Relaxed crystal structures

KOsO3 (P63/mmc), relaxed in r2SCAN:
{"group": "P6_3/mmc", "cell": {"a": 5.695, "c": 9.486}, "sites": [["K", "2a", 0, 0, 0], ["K", "2c", "1/3", "2/3", 0.25], ["Os", "4f", "1/3", "2/3", 0.6064], ["O", "6g", 0.5, 0, 0], ["O", "6h", 0.1888, 0.3776, 0.75]]}

CsOsO3 (P-6m2), relaxed in r2SCAN:
{"group": "P-6m2", "cell": {"a": 6.421, "c": 5.159}, "sites": [["Cs", "1e", "2/3", "1/3", 0], ["Cs", "1d", "1/3", "2/3", 0.5], ["Os", "2g", 0, 0, 0.2381], ["O", "3j", 0.1387, -0.1387, 0], ["O", "3k", -0.1283, 0.1283, 0.5]]}

RbOsO3 (R-3m), relaxed in r2SCAN:
{"group": "R-3m", "cell": {"a": 5.879, "c": 21.624}, "sites": [["Rb", "3a", 0, 0, 0], ["Rb", "6c", 0, 0, 0.2113], ["Os", "3b", 0, 0, 0.5], ["Os", "6c", 0, 0, 0.3781], ["O", "9e", 0.5, 0, 0], ["O", "18h", 0.1892, -0.1892, 0.106]]}

CsOsO3 (P63/mmc), relaxed in r2SCAN:
{"group": "P6_3/mmc", "cell": {"a": 6.421, "c": 5.166}, "sites": [["Cs", "2d", "1/3", "2/3", 0.75], ["Os", "2a", 0, 0, 0], ["O", "6h", 0.1337, 0.2674, 0.25]]}

KOsO3 (R-3m), relaxed in r2SCAN:
{"group": "R-3m", "cell": {"a": 5.74, "c": 21.556}, "sites": [["K", "3a", 0, 0, 0], ["K", "6c", 0, 0, 0.2113], ["Os", "3b", 0, 0, 0.5], ["Os", "6c", 0, 0, 0.3794], ["O", "9e", 0.5, 0, 0], ["O", "18h", 0.1842, -0.1842, 0.1066]]}

RbOsO3 (P63/mmc), relaxed in r2SCAN:
{"group": "P6_3/mmc", "cell": {"a": 5.804, "c": 9.525}, "sites": [["Rb", "2a", 0, 0, 0], ["Rb", "2c", "1/3", "2/3", 0.25], ["Os", "4f", "1/3", "2/3", 0.6052], ["O", "6g", 0.5, 0, 0], ["O", "6h", 0.1932, 0.3864, 0.75]]}

RbOsO3 (Pn-3), relaxed in r2SCAN:
{"group": "Pn-3", "origin": 2, "cell": {"a": 9.482}, "sites": [["Rb", "4b", 0, 0, 0], ["Rb", "8e", 0.4012, 0.4012, 0.4012], ["Os", "12g", 0.3894, 0.75, 0.25], ["O", "12f", 0.5943, 0.25, 0.25], ["O", "24h", 0.6131, 0.2552, 0.5434]]}

RbOsO3 (P-6m2), relaxed in r2SCAN:
{"group": "P-6m2", "cell": {"a": 6.119, "c": 5.148}, "sites": [["Rb", "1e", "2/3", "1/3", 0], ["Rb", "1d", "1/3", "2/3", 0.5], ["Os", "2g", 0, 0, 0.2382], ["O", "3j", 0.1455, -0.1455, 0], ["O", "3k", -0.1348, 0.1348, 0.5]]}
